Relaxed structures from a DFT study of gaseous YCl3(NH3); name: amminetrichloroyttrium

They can include metastable forms and fragments. An ion may have rearranged or come apart. Learned potentials proposed many of the starting structures.

The neutral form of YCl3(NH3) (3 Cl, 3 H, 1 N and 1 Y atoms, singlet), relaxed in ωB97X-D3(BJ):
8
pbc="F F F"
Y -0.748 -0.151 1.016
Cl -0.816 -2.605 0.851
Cl -2.617 1.178 0.125
Cl 0.832 0.9 2.578
N 0.675 0.137 -0.923
H 0.19 0.628 -1.67
H 1.506 0.674 -0.688
H 0.979 -0.761 -1.289

The cation of YCl3(NH3) (3 Cl, 3 H, 1 N and 1 Y atoms, charge +1, doublet), relaxed in ωB97X-D3(BJ):
8
pbc="F F F"
Y -0.367 -0.311 0.952
Cl -0.534 -2.657 1.349
Cl -2.044 1.508 1.501
Cl 0.402 1.56 2.484
N 0.525 -0.05 -1.292
H -0.021 0.575 -1.887
H 1.477 0.319 -1.322
H 0.562 -0.943 -1.786

The anion of YCl3(NH3) (3 Cl, 3 H, 1 N and 1 Y atoms, charge -1, doublet), relaxed in ωB97X-D3(BJ):
8
pbc="F F F"
Y 0.14 0.261 1.185
Cl -0.394 -2.221 1.029
Cl -1.568 1.909 0.273
Cl 0.373 0.772 3.645
N 0.354 -0.134 -1.282
H -0.56 -0.433 -1.609
H 0.623 0.712 -1.77
H 1.031 -0.864 -1.471

The neutral form of YCl2(NH3) (2 Cl, 3 H, 1 N and 1 Y atoms, doublet), relaxed in ωB97X-D3(BJ):
7
pbc="F F F"
Y -0.613 -1.107 0.824
Cl -2.103 0.487 1.969
Cl -0.862 -2.504 -1.191
N 0.746 0.589 -0.271
H 0.426 1.521 -0.023
H 0.673 0.49 -1.281
H 1.732 0.525 -0.027

The cation of YCl2(NH3) (2 Cl, 3 H, 1 N and 1 Y atoms, charge +1, singlet), relaxed in ωB97X-D3(BJ):
7
pbc="F F F"
Y -0.396 -1.199 0.817
Cl -1.766 0.183 2.172
Cl -1.391 -2.16 -1.109
N 0.782 0.561 -0.316
H 0.06 1.214 -0.628
H 1.275 0.276 -1.162
H 1.436 1.124 0.227

The anion of YCl2(NH3) (2 Cl, 3 H, 1 N and 1 Y atoms, charge -1, singlet), relaxed in ωB97X-D3(BJ):
7
pbc="F F F"
Y -0.528 -1.152 -0.353
Cl -1.722 0.033 1.556
Cl -1.447 -3.353 -1.125
N 0.804 0.898 -0.078
H 0.148 1.678 -0.136
H 1.562 1.04 -0.735
H 1.182 0.855 0.871
